Relaxed structures from a DFT study of these cases:
- the B step (close-packed, with a triangular microfacet) on the (111) surface of NiSi2; fluorite structure, unreconstructed, terrace ending in a whole Si-Ni-Si layer, one layer high, from the vicinal (553) surface with terraces 14.3 Å wide
- the (553) surface of NiSi2; fluorite structure, unreconstructed, terrace ending in a whole Si-Ni-Si layer, vicinal to (111)

They can include metastable forms, forms that only their symmetry keeps from distorting, and reference structures, such as a clean host or a free molecule. Many lattices were held, and may come from another functional.

A slab (25 Ni and 50 Si atoms), relaxed in PBEsol:
75
Lattice="3.8125 0 0 1.9063 14.6422 0 0 0 29.9" pbc="T T F"
Si 3.813 6.311 6.189
Ni 1.906 5.119 6.718
Si 1.906 9.631 6.826
Si 3.813 3.863 7.136
Ni 3.813 8.413 7.283
Si 3.813 12.921 7.485
Si 1.906 7.167 7.732
Ni 1.906 11.672 7.942
Si 3.813 1.599 8.069
Si 3.813 10.44 8.406
Ni 1.906 0.318 8.601
Si 1.906 4.671 8.882
Si 1.906 13.702 9.073
Ni 3.813 3.498 9.518
Si 3.813 7.948 9.514
Si 1.906 2.224 9.868
Ni 1.906 6.711 10.054
Si 1.906 11.191 10.183
Si 3.813 5.488 10.617
Ni 3.813 9.949 10.724
Si 3.813 14.424 10.86
Si 1.906 8.71 11.245
Ni 1.906 13.184 11.398
Si 3.813 2.968 11.709
Si 3.813 11.94 11.931
Ni 1.906 1.719 12.172
Si 1.906 6.201 12.332
Si 3.813 0.493 12.669
Ni 3.813 4.975 12.906
Si 3.813 9.444 13.003
Si 1.906 3.714 13.396
Ni 1.906 8.194 13.52
Si 1.906 12.675 13.689
Si 3.813 6.967 14.089
Ni 3.813 11.44 14.224
Si 1.906 1.226 14.441
Si 1.906 10.187 14.728
Ni 0 0 14.95
Si 3.813 4.455 15.172
Si 3.813 13.416 15.459
Ni 1.906 3.202 15.676
Si 1.906 7.676 15.811
Si 3.813 1.967 16.211
Ni 3.813 6.448 16.38
Si 3.813 10.928 16.504
Si 1.906 5.198 16.897
Ni 1.906 9.668 16.994
Si 1.906 14.149 17.231
Si 3.813 8.441 17.568
Ni 3.813 12.923 17.728
Si 1.906 2.702 17.969
Si 1.906 11.674 18.191
Ni 3.813 1.458 18.502
Si 3.813 5.932 18.655
Si 1.906 0.218 19.04
Ni 1.906 4.694 19.176
Si 1.906 9.154 19.283
Si 3.813 3.451 19.717
Ni 3.813 7.932 19.846
Si 3.813 12.418 20.032
Si 1.906 6.694 20.386
Ni 1.906 11.144 20.382
Si 3.813 0.94 20.827
Si 3.813 9.971 21.018
Ni 3.813 14.324 21.299
Si 1.906 4.202 21.494
Si 1.906 13.043 21.831
Ni 3.813 2.97 21.958
Si 3.813 7.475 22.168
Si 1.906 1.721 22.415
Ni 1.906 6.229 22.617
Si 1.906 10.779 22.764
Si 3.813 5.012 23.074
Ni 3.813 9.523 23.182
Si 1.906 8.331 23.711

A slab (18 Ni and 36 Si atoms), relaxed in PBEsol:
54
Lattice="3.8125 0 0 1.9063 14.6422 0 0 0 25" pbc="T T F"
Si 0.953 2.975 6.189
Ni 2.859 1.781 6.714
Si 2.859 6.289 6.832
Si 0.953 0.526 7.124
Ni 0.953 5.07 7.274
Si 4.766 9.559 7.484
Si 2.859 3.829 7.734
Ni 2.859 8.313 7.964
Si 2.859 12.898 8.052
Si 0.953 7.08 8.431
Ni 4.766 11.61 8.567
Si 2.859 1.338 8.881
Si 2.859 10.35 9.071
Ni 0.953 0.16 9.505
Si 0.953 4.605 9.511
Si 4.766 13.512 9.835
Ni 2.859 3.38 10.054
Si 2.859 7.823 10.207
Si 0.953 2.155 10.606
Ni 0.953 6.579 10.757
Si 4.766 11.058 10.831
Si 2.859 5.351 11.304
Ni 2.859 9.827 11.401
Si 2.859 14.265 11.691
Si 4.766 8.576 11.955
Ni 4.766 12.995 12.12
Si 2.859 2.867 12.335
Si 2.859 11.775 12.665
Ni 0.953 1.648 12.88
Si 0.953 6.066 13.045
Si 2.859 0.377 13.309
Ni 2.859 4.815 13.599
Si 2.859 9.292 13.696
Si 0.953 3.584 14.169
Ni 4.766 8.063 14.243
Si 4.766 12.487 14.394
Si 2.859 6.819 14.793
Ni 2.859 11.262 14.946
Si 0.953 1.13 15.165
Si 4.766 10.037 15.489
Ni 4.766 14.482 15.495
Si 2.859 4.293 15.929
Si 2.859 13.304 16.119
Ni 0.953 3.033 16.433
Si 4.766 7.563 16.569
Si 2.859 1.744 16.948
Ni 2.859 6.329 17.036
Si 2.859 10.813 17.266
Si 0.953 5.083 17.516
Ni 4.766 9.572 17.726
Si 4.766 14.116 17.876
Si 2.859 8.353 18.168
Ni 2.859 12.861 18.286
Si 4.766 11.667 18.811

A slab (24 Ni and 50 Si atoms), relaxed in PBEsol:
74
Lattice="3.8125 0 0 1.9063 14.6422 0 0 0 29.2" pbc="T T F"
Si 4.766 7.997 6.189
Si 2.859 2.231 6.385
Ni 2.859 6.811 6.684
Si 2.859 11.31 6.817
Si 0.953 5.546 7.066
Ni 4.766 10.078 7.273
Si 4.766 14.623 7.361
Si 2.859 8.832 7.726
Si 0.953 3.145 7.82
Ni 2.859 13.342 7.927
Si 4.766 12.111 8.389
Ni 2.859 1.939 8.754
Si 2.859 6.275 8.835
Si 0.953 0.661 9.136
Ni 0.953 5.067 9.418
Si 4.766 9.566 9.497
Si 2.859 3.86 9.919
Ni 2.859 8.311 10.033
Si 2.859 12.814 10.163
Si 0.953 7.07 10.562
Ni 4.766 11.562 10.718
Si 2.859 1.375 10.94
Si 2.859 10.316 11.222
Ni 0.953 0.114 11.453
Si 0.953 4.563 11.649
Si 4.766 13.529 11.955
Ni 2.859 3.341 12.221
Si 2.859 7.812 12.306
Si 0.953 2.097 12.677
Ni 0.953 6.567 12.859
Si 4.766 11.059 12.995
Si 2.859 5.331 13.401
Ni 2.859 9.815 13.507
Si 2.859 14.264 13.719
Si 4.766 8.57 14.052
Ni 4.766 13.041 14.245
Si 2.859 2.844 14.468
Si 2.859 11.798 14.732
Ni 0.953 1.602 14.955
Si 0.953 6.073 15.148
Si 2.859 0.379 15.481
Ni 2.859 4.827 15.693
Si 2.859 9.311 15.799
Si 0.953 3.583 16.205
Ni 4.766 8.075 16.341
Si 4.766 12.545 16.523
Si 2.859 6.83 16.894
Ni 2.859 11.301 16.979
Si 0.953 1.113 17.245
Si 4.766 10.08 17.551
Ni 4.766 14.528 17.747
Si 2.859 4.326 17.978
Si 2.859 13.267 18.26
Ni 0.953 3.08 18.482
Si 4.766 7.572 18.638
Si 2.859 1.828 19.037
Ni 2.859 6.331 19.167
Si 2.859 10.782 19.281
Si 0.953 5.076 19.703
Ni 4.766 9.575 19.782
Si 4.766 13.982 20.064
Si 2.859 8.367 20.365
Ni 2.859 12.703 20.446
Si 0.953 2.531 20.811
Ni 2.859 1.3 21.273
Si 4.766 11.497 21.38
Si 2.859 5.81 21.474
Si 0.953 0.019 21.839
Ni 0.953 4.565 21.927
Si 4.766 9.097 22.134
Si 2.859 3.332 22.383
Ni 2.859 7.831 22.516
Si 2.859 12.411 22.815
Si 0.953 6.645 23.011

A slab (17 Ni and 36 Si atoms), relaxed in PBEsol:
53
Lattice="3.8125 0 0 1.9063 14.6422 0 0 0 24.3" pbc="T T F"
Si 1.906 4.681 6.165
Si 1.906 13.508 6.355
Ni 3.813 3.483 6.656
Si 3.813 7.979 6.809
Si 1.906 2.223 7.057
Ni 1.906 6.739 7.268
Si 1.906 11.263 7.361
Si 3.813 5.495 7.726
Si 3.813 14.447 7.812
Ni 3.813 9.99 7.945
Si 1.906 8.751 8.416
Ni 1.906 13.243 8.719
Si 3.813 2.957 8.817
Si 3.813 11.96 9.142
Ni 1.906 1.752 9.394
Si 1.906 6.237 9.5
Si 3.813 0.526 9.883
Ni 3.813 4.985 10.026
Si 3.813 9.467 10.186
Si 1.906 3.746 10.569
Ni 1.906 8.208 10.748
Si 1.906 12.674 10.912
Si 3.813 6.957 11.27
Ni 3.813 11.421 11.46
Si 1.906 1.227 11.624
Si 1.906 10.176 11.993
Ni 0 0 12.15
Si 3.813 4.466 12.307
Si 3.813 13.415 12.676
Ni 1.906 3.221 12.84
Si 1.906 7.685 13.03
Si 3.813 1.969 13.388
Ni 3.813 6.434 13.552
Si 3.813 10.896 13.731
Si 1.906 5.175 14.114
Ni 1.906 9.657 14.274
Si 1.906 14.116 14.417
Si 3.813 8.405 14.8
Ni 3.813 12.891 14.906
Si 1.906 2.682 15.158
Si 1.906 11.685 15.483
Ni 3.813 1.399 15.581
Si 3.813 5.891 15.884
Ni 1.906 4.652 16.355
Si 1.906 0.195 16.488
Si 1.906 9.147 16.574
Si 3.813 3.379 16.939
Ni 3.813 7.903 17.032
Si 3.813 12.42 17.243
Si 1.906 6.664 17.491
Ni 1.906 11.159 17.644
Si 3.813 1.134 17.945
Si 3.813 9.961 18.135

A slab (26 Ni and 50 Si atoms), relaxed in PBEsol:
76
Lattice="3.8125 0 0 1.9063 14.6422 0 0 0 29.5" pbc="T T F"
Ni 0.953 3.468 6.227
Si 4.766 8.025 6.314
Si 2.859 2.242 6.512
Ni 2.859 6.864 6.802
Si 2.859 11.323 6.956
Si 0.953 5.561 7.157
Ni 4.766 10.099 7.419
Si 2.859 -0.001 7.486
Si 2.859 8.86 7.865
Ni 2.859 13.363 8.055
Si 0.953 3.099 8.35
Si 4.766 12.127 8.533
Ni 2.859 1.905 8.933
Si 2.859 6.291 8.942
Si 0.953 0.639 9.295
Ni 0.953 5.1 9.565
Si 4.766 9.573 9.639
Si 2.859 3.877 10.068
Ni 2.859 8.32 10.17
Si 2.859 12.815 10.302
Si 0.953 7.09 10.712
Ni 4.766 11.571 10.856
Si 2.859 1.361 11.122
Si 2.859 10.321 11.369
Ni 0.953 0.111 11.598
Si 0.953 4.588 11.809
Si 4.766 13.528 12.111
Ni 2.859 3.35 12.351
Si 2.859 7.817 12.45
Si 0.953 2.101 12.83
Ni 0.953 6.579 13.012
Si 4.766 11.062 13.139
Si 2.859 5.341 13.555
Ni 2.859 9.818 13.654
Si 2.859 14.264 13.871
Si 4.766 8.574 14.201
Ni 4.766 13.038 14.396
Si 2.859 2.848 14.611
Si 2.859 11.795 14.889
Ni 0.953 1.604 15.104
Si 0.953 6.068 15.299
Si 2.859 0.379 15.629
Ni 2.859 4.824 15.846
Si 2.859 9.301 15.945
Si 0.953 3.58 16.361
Ni 4.766 8.063 16.488
Si 4.766 12.541 16.67
Si 2.859 6.825 17.05
Ni 2.859 11.292 17.149
Si 0.953 1.115 17.389
Si 4.766 10.054 17.691
Ni 4.766 14.531 17.902
Si 2.859 4.322 18.131
Si 2.859 13.282 18.378
Ni 0.953 3.071 18.644
Si 4.766 7.553 18.788
Si 2.859 1.827 19.198
Ni 2.859 6.322 19.33
Si 2.859 10.765 19.432
Si 0.953 5.069 19.861
Ni 4.766 9.542 19.935
Si 4.766 14.003 20.205
Si 2.859 8.351 20.558
Ni 2.859 12.737 20.567
Si 0.953 2.515 20.967
Si 4.766 11.544 21.15
Ni 2.859 1.279 21.445
Si 2.859 5.782 21.635
Si 0.953 0.001 22.014
Ni 0.953 4.543 22.081
Si 4.766 9.082 22.343
Si 2.859 3.319 22.544
Ni 2.859 7.778 22.698
Si 2.859 12.401 22.988
Si 0.953 6.617 23.186
Ni 4.766 11.174 23.273

A slab (19 Ni and 36 Si atoms), relaxed in PBEsol:
55
Lattice="3.8125 0 0 1.9063 14.6422 0 0 0 24.6" pbc="T T F"
Ni 1.906 0.117 6.236
Si 1.906 4.687 6.291
Si 1.906 13.528 6.509
Ni 3.813 3.52 6.784
Si 3.813 7.98 6.942
Si 1.906 2.22 7.153
Ni 1.906 6.75 7.402
Si 1.906 11.278 7.485
Si 3.813 5.513 7.855
Ni 3.813 10.002 8.061
Si 3.813 14.386 8.358
Si 1.906 8.757 8.55
Si 3.813 2.952 8.928
Ni 1.906 13.181 8.923
Si 3.813 11.915 9.303
Ni 1.906 1.765 9.554
Si 1.906 6.229 9.63
Si 3.813 0.526 10.041
Ni 3.813 4.985 10.158
Si 3.813 9.45 10.315
Si 1.906 3.76 10.705
Ni 1.906 8.203 10.886
Si 1.906 12.634 11.112
Si 3.813 6.954 11.418
Ni 3.813 11.385 11.61
Si 1.906 1.251 11.792
Si 1.906 10.159 12.156
Ni 0 0 12.3
Si 3.813 4.483 12.444
Si 3.813 13.391 12.808
Ni 1.906 3.257 12.99
Si 1.906 7.688 13.182
Si 3.813 2.008 13.488
Ni 3.813 6.439 13.714
Si 3.813 10.882 13.895
Si 1.906 5.193 14.285
Ni 1.906 9.658 14.442
Si 1.906 14.116 14.559
Si 3.813 8.414 14.97
Ni 3.813 12.878 15.046
Si 1.906 2.727 15.297
Ni 3.813 1.461 15.677
Si 1.906 11.69 15.672
Si 3.813 5.885 16.05
Si 1.906 0.256 16.242
Ni 1.906 4.64 16.539
Si 1.906 9.129 16.745
Si 3.813 3.364 17.115
Ni 3.813 7.892 17.198
Si 3.813 12.422 17.447
Si 1.906 6.662 17.658
Ni 1.906 11.123 17.816
Si 3.813 1.114 18.091
Si 3.813 9.955 18.309
Ni 3.813 14.525 18.364
